Relaxed surfaces of LiTcO2F4 (P-421m)

Miller indices refer to the conventional cell with roughly a = 4.7 Å, c = 8.8 Å. A slab's termination, or an adsorbate's site, needn't be the most stable one. Unless it was free, the lattice is the bulk crystal's, which may come from another functional.

A (001) slab (16 F, 4 Li, 8 O and 4 Tc atoms), relaxed in r2SCAN+rVV10:
32
Lattice="4.6815 0 0 0 4.6815 0 0 0 30.1567" pbc="T T F"
O 3.76 1.419 7.315
O 0.921 3.262 7.315
Tc 0 2.341 8.347
F 1.308 1.033 8.657
F 3.374 3.648 8.657
F 3.804 1.463 9.93
F 0.877 3.218 9.93
Li 2.341 0 10.058
Li 0 2.341 11.457
F 1.463 0.877 11.584
F 3.218 3.804 11.584
F 3.649 1.308 12.86
F 1.033 3.373 12.86
Tc 2.341 0 13.166
O 1.419 0.922 14.197
O 3.263 3.759 14.197
O 3.759 1.419 15.96
O 0.922 3.263 15.96
Tc 0 2.341 16.99
F 1.308 1.033 17.297
F 3.373 3.649 17.297
F 3.804 1.463 18.573
F 0.877 3.218 18.573
Li 2.341 0 18.699
Li 0 2.341 20.099
F 1.463 0.877 20.226
F 3.218 3.804 20.226
F 3.648 1.308 21.5
F 1.033 3.374 21.5
Tc 2.341 0 21.81
O 1.419 0.921 22.841
O 3.262 3.76 22.841

A (113) slab (40 F, 10 Li, 20 O and 10 Tc atoms), relaxed in r2SCAN+rVV10 with the first 47 atoms held:
80
Lattice="6.6206 0 0 3.3103 13.2872 0 0 0 29.4656" pbc="T T F"
O 8.276 9.163 11.619
Li 8.276 12.509 12.331
Tc 1.655 3.763 12.458
F 4.965 11.483 13.031
F 4.965 2.458 13.206
O 2.939 4.442 13.222
O 6.992 4.442 13.222
Tc 8.276 8.883 13.235
O 8.276 7.244 13.324
Li 1.655 0.137 13.362
F 1.655 2.184 13.449
F 3.735 0.243 13.48
F 6.196 0.243 13.48
F 3.493 9.088 13.466
F 6.438 9.088 13.466
F 8.276 10.849 13.595
O 4.965 6.689 13.818
Li 4.965 10.034 14.531
Tc 4.965 1.289 14.657
F 8.276 9.009 15.23
O 3.682 1.968 15.421
O 6.249 1.968 15.421
Tc 4.965 6.409 15.434
F 4.965 13.271 15.405
O 4.965 4.77 15.523
Li 8.276 10.95 15.561
F 8.276 12.997 15.648
F 3.127 6.614 15.665
F 6.803 6.614 15.665
F 3.735 11.056 15.679
F 6.196 11.056 15.679
F 4.965 8.375 15.794
O 1.655 4.215 16.017
Li 8.276 7.56 16.73
Tc 4.965 12.102 16.856
F 4.965 6.535 17.429
Tc 1.655 3.935 17.634
F 8.276 10.797 17.604
O 3.682 12.781 17.62
O 6.249 12.781 17.62
O 1.655 2.296 17.723
Li 4.965 8.476 17.76
F 4.965 10.523 17.847
F 3.493 4.14 17.864
F 6.438 4.14 17.864
F 2.886 8.581 17.879
F 7.045 8.581 17.879
O 4.965 1.037 7.208
Tc 4.965 0.666 8.825
O 8.276 12.289 8.85
F 0.209 0.842 9.063
F 3.101 0.842 9.063
F 4.965 2.534 9.38
O 4.965 11.644 9.41
Li 1.655 1.517 10.309
F 4.965 0.583 10.875
F 1.655 4.872 10.987
Tc 4.965 11.315 11.037
O 4.965 9.657 11.107
Li 4.965 2.427 11.269
F 2.91 2.664 11.294
F 7.021 2.664 11.294
F 3.122 11.527 11.276
F 6.809 11.527 11.276
F 1.655 0.023 11.42
F 1.655 5.973 17.891
Li 4.965 5.252 18.776
Tc 8.276 9.631 19.067
F 1.655 4.188 19.576
Li 1.655 6.088 19.773
F 4.965 8.263 19.769
O 2.959 10.308 19.841
O 6.972 10.308 19.841
F 3.715 6.061 20.042
F 6.216 6.061 20.042
F 8.276 8.032 20.059
Tc 4.965 7.103 21.261
O 3.658 7.816 21.997
O 6.273 7.816 21.997
F 4.965 5.537 22.218

A (110) slab (32 F, 8 Li, 16 O and 8 Tc atoms), relaxed in r2SCAN+rVV10:
64
Lattice="6.6206 0 0 0 8.8276 0 0 0 28.0469" pbc="T T F"
F 1.655 2.095 7.25
O 4.965 5.442 7.702
F 4.965 8.077 7.972
Tc 4.965 6.439 9.027
F 0.209 6.739 9.046
F 3.101 6.739 9.046
F 0.406 0.829 9.098
F 2.904 0.829 9.098
Tc 1.655 2.432 9.052
O 0.346 3.457 9.088
O 2.964 3.457 9.088
Li 4.965 0.636 9.284
Li 1.655 8.151 9.34
O 4.965 5.383 10.315
F 4.965 7.952 10.419
F 4.965 2.13 10.535
F 1.655 2.102 10.913
O 1.655 5.374 11.097
F 1.655 7.987 11.2
Li 1.655 0.706 12.39
F 3.727 0.855 12.392
F 6.203 0.855 12.392
Tc 4.965 2.44 12.389
O 3.663 3.472 12.38
O 6.268 3.472 12.38
Tc 1.655 6.369 12.427
F 3.498 6.685 12.425
F 6.433 6.685 12.425
Li 4.965 8.122 12.374
F 1.655 7.962 13.649
O 1.655 5.308 13.705
F 1.655 2.139 13.809
F 4.965 2.139 14.238
O 4.965 5.308 14.342
F 4.965 7.962 14.398
Tc 4.965 6.369 15.62
F 0.188 6.685 15.622
F 3.122 6.685 15.622
Li 4.965 0.706 15.657
F 0.417 0.855 15.655
F 2.893 0.855 15.655
Tc 1.655 2.44 15.657
O 0.353 3.472 15.666
O 2.958 3.472 15.666
Li 1.655 8.122 15.673
F 4.965 7.987 16.847
O 4.965 5.374 16.95
F 4.965 2.102 17.134
F 1.655 2.13 17.512
F 1.655 7.952 17.627
O 1.655 5.383 17.731
Li 4.965 8.151 18.706
Li 1.655 0.636 18.763
F 3.717 0.829 18.949
F 6.214 0.829 18.949
Tc 4.965 2.432 18.995
O 3.657 3.457 18.959
O 6.274 3.457 18.959
Tc 1.655 6.439 19.02
F 3.519 6.739 19
F 6.412 6.739 19
F 1.655 8.077 20.074
O 1.655 5.442 20.345
F 4.965 2.095 20.797

A (112) slab (32 F, 8 Li, 16 O and 8 Tc atoms), relaxed in r2SCAN+rVV10 with the first 31 atoms held:
64
Lattice="6.6206 0 0 0 11.0344 0 0 0 28.2173" pbc="T T F"
Tc 1.655 0.159 11.508
F 3.493 0.405 11.693
F 6.438 0.405 11.693
Tc 1.655 6.021 11.767
O 1.655 9.605 11.922
O 0.371 6.838 12.38
O 2.939 6.838 12.38
Li 4.965 1.545 12.548
O 4.965 9.159 12.517
F 4.965 4.891 12.76
F 1.655 4.671 13.053
F 1.655 0.68 13.438
Li 1.655 2.648 13.376
F 3.735 2.775 13.471
F 6.196 2.775 13.471
F 4.965 0.171 14.117
Tc 4.965 9.207 14.157
F 0.183 9.454 14.342
F 3.127 9.454 14.342
Tc 4.965 4.035 14.415
O 4.965 7.619 14.57
O 3.682 4.852 15.029
O 6.249 4.852 15.029
O 1.655 7.173 15.165
Li 1.655 10.593 15.197
F 1.655 2.905 15.408
F 4.965 2.685 15.701
Li 4.965 0.662 16.024
F 0.424 0.789 16.119
F 2.886 0.789 16.119
F 4.965 9.728 16.086
O 4.965 2.309 7.165
Tc 4.965 2.269 8.822
F 0.21 2.489 9.022
F 3.101 2.489 9.022
F 4.965 4.211 8.992
O 4.965 0.643 9.18
O 1.655 0.144 9.846
Li 1.655 3.408 10.095
F 1.655 6.819 10.107
F 4.965 2.599 10.848
F 0.4 4.716 10.842
F 2.911 4.716 10.842
Li 4.965 4.482 10.864
F 1.655 2.183 11.502
F 1.655 9.247 16.665
Tc 1.655 7.205 16.831
F 3.52 7.441 17.003
F 6.411 7.441 17.003
Tc 1.655 2.056 17.075
O 1.655 5.6 17.258
O 0.351 2.873 17.699
O 2.959 2.873 17.699
Li 4.965 8.724 17.657
F 4.965 0.848 18.037
F 1.655 0.685 18.365
Li 1.655 9.76 18.479
F 1.655 7.844 18.669
F 3.713 9.777 18.738
F 6.218 9.777 18.738
Tc 4.965 0.004 19.728
O 3.658 0.847 20.31
O 6.273 0.847 20.31
F 4.965 9.69 20.973

A (103) slab (40 F, 10 Li, 20 O and 10 Tc atoms), relaxed in r2SCAN+rVV10:
80
Lattice="4.6815 0 0 0 16.5883 0 0 0 29.9582" pbc="T T F"
O 1.387 16.317 7.377
F 3.548 0.935 8.204
O 3.424 14.884 8.168
Tc 2.402 16.089 8.676
Li 4.635 2.063 9.325
F 1.405 0.975 9.64
F 0.727 3.718 9.731
F 1.227 15.017 9.652
O 1.378 12.291 9.799
F 3.353 16.262 10.406
F 3.445 5.13 10.454
F 3.579 13.488 10.639
F 3.532 2.508 10.722
O 3.389 10.878 10.665
Tc 2.38 12.118 11.114
Li 2.264 1.229 11.411
Li 0.055 14.967 11.402
Tc 4.597 4.13 11.473
O 0.996 5.328 11.87
F 1.059 2.712 12.015
F 1.433 13.646 12.035
F 1.172 11.088 12.106
O 1.368 8.317 12.198
F 0.936 16.507 12.23
O 3.62 4.007 12.817
F 3.308 12.264 12.884
F 3.46 1.073 13.03
O 3.375 6.896 13.064
F 3.569 9.499 13.067
F 3.751 15.11 13.083
Tc 2.362 8.132 13.516
Li 0.031 11.008 13.793
Li 2.353 13.755 13.778
Tc 4.677 0.052 14.016
O 0.998 1.302 14.451
F 1.155 7.091 14.501
F 1.423 9.649 14.453
F 1.212 15.284 14.471
O 1.342 4.314 14.625
F 0.955 12.517 14.661
F 3.296 8.255 15.297
O 3.683 16.459 15.333
O 3.339 2.881 15.507
F 3.552 5.488 15.487
F 3.763 11.123 15.505
F 3.495 13.682 15.457
Tc 2.336 4.132 15.942
Li 0.013 7.017 16.18
Li 2.372 9.764 16.165
Tc 0.021 12.641 16.443
F 1.119 3.111 16.929
F 1.41 5.662 16.876
F 1.228 11.273 16.891
O 1.034 13.877 16.894
O 1.279 0.177 17.141
F 0.967 8.509 17.075
F 3.277 4.266 17.729
O 3.708 12.455 17.76
F 3.399 1.472 17.943
F 3.774 7.127 17.924
F 3.512 9.684 17.852
O 3.336 15.445 18.088
Tc 2.256 0.054 18.485
Li 4.605 2.955 18.547
Li 2.396 5.806 18.556
Tc 0.039 8.654 18.844
F 1.192 1.676 19.236
F 1.238 7.284 19.319
O 1.048 9.894 19.293
F 1.104 15.642 19.504
F 1.012 4.51 19.552
F 3.068 0.466 20.227
O 3.718 8.481 20.16
F 3.746 3.209 20.318
F 3.568 5.756 20.307
Li 2.294 2.121 20.633
Tc 0.061 4.683 21.282
F 1.208 3.249 21.754
O 1.083 5.888 21.79
O 3.728 4.456 22.581

A (111) slab (32 F, 8 Li, 16 O and 8 Tc atoms), relaxed in r2SCAN+rVV10 with the first 31 atoms held:
64
Lattice="6.6206 0 0 3.3103 9.4278 0 0 0 28.6133" pbc="T T F"
F 4.965 7.985 11.752
Tc 1.655 3.091 11.88
F 3.493 3.38 11.989
F 6.438 3.38 11.989
F 8.276 7.856 12.095
Li 4.965 4.714 12.489
O 1.655 1.684 12.723
Li 8.276 6.005 12.973
F 3.735 6.153 13.029
F 6.196 6.153 13.029
O 4.965 1.423 13.419
F 1.655 4.134 13.586
Tc 4.965 7.628 13.582
O 3.682 8.585 13.94
O 6.249 8.585 13.94
F 4.965 3.836 14.38
F 8.276 6.822 14.852
Tc 4.965 1.929 14.98
F 3.127 2.218 15.088
F 6.803 2.218 15.088
F 4.965 6.694 15.194
Li 1.655 3.552 15.588
O 4.965 0.521 15.823
Li 4.965 4.843 16.073
F 2.886 4.991 16.128
F 7.045 4.991 16.128
O 1.655 0.261 16.519
F 4.965 2.972 16.685
Tc 8.276 6.466 16.681
O 2.939 7.423 17.04
O 6.992 7.423 17.04
O 4.965 3.954 7.121
F 4.965 6.293 8.331
Tc 4.965 4.383 8.721
F 8.276 9.234 8.698
F 3.103 4.656 8.853
F 6.828 4.656 8.853
O 4.965 2.92 9.522
Li 8.276 5.863 9.628
F 2.902 7.36 9.934
F 7.029 7.36 9.934
Li 4.965 7.097 10.042
O 1.655 2.61 10.289
Tc 8.276 8.861 10.494
F 4.965 5.276 10.567
O 3.656 0.368 10.916
O 6.275 0.368 10.916
F 8.276 5.037 11.302
F 1.655 2.678 17.372
F 4.965 5.606 17.936
Tc 1.655 0.765 18.108
F 3.52 1.044 18.206
F 6.411 1.044 18.206
F 8.276 5.522 18.312
Li 4.965 2.465 18.481
Li 1.655 3.682 18.972
O 4.965 8.775 18.972
F 3.714 3.785 19.213
F 6.217 3.785 19.213
F 1.655 1.899 19.69
Tc 4.965 5.281 19.8
O 3.658 6.256 20.112
O 6.273 6.256 20.112
F 4.965 4.349 21.381

A (001) slab (24 F, 6 Li, 12 O and 6 Tc atoms), relaxed in r2SCAN+rVV10 with the first 20 atoms held:
48
Lattice="4.6815 0 0 0 4.6815 0 0 0 38.9842" pbc="T T F"
O 1.433 0.908 14.109
O 3.248 3.774 14.109
O 3.774 1.433 16.048
O 0.908 3.248 16.048
Tc 0 2.341 17.07
F 1.3 1.041 17.378
F 3.382 3.64 17.378
F 3.811 1.47 18.644
F 0.87 3.211 18.644
Li 2.341 0 18.803
Li 0 2.341 20.181
F 1.47 0.87 20.34
F 3.211 3.811 20.34
F 3.64 1.3 21.606
F 1.041 3.382 21.606
Tc 2.341 0 21.915
O 1.433 0.908 22.937
O 3.248 3.774 22.937
O 3.774 1.433 24.875
O 0.908 3.248 24.875
O 3.76 1.419 7.214
O 0.921 3.262 7.214
Tc 0 2.341 8.245
F 1.308 1.033 8.554
F 3.373 3.649 8.554
F 3.804 1.464 9.828
F 0.877 3.218 9.828
Li 2.341 0 9.95
Li 0 2.341 11.359
F 1.462 0.879 11.484
F 3.22 3.802 11.484
F 3.65 1.309 12.755
F 1.032 3.372 12.755
Tc 2.341 0 13.062
Tc 0 2.341 25.922
F 1.309 1.032 26.229
F 3.372 3.65 26.229
F 3.802 1.462 27.5
F 0.879 3.22 27.5
Li 2.341 0 27.626
Li 0 2.341 29.034
F 1.464 0.877 29.156
F 3.218 3.804 29.156
F 3.649 1.308 30.43
F 1.033 3.373 30.43
Tc 2.341 0 30.739
O 1.419 0.921 31.77
O 3.262 3.76 31.77
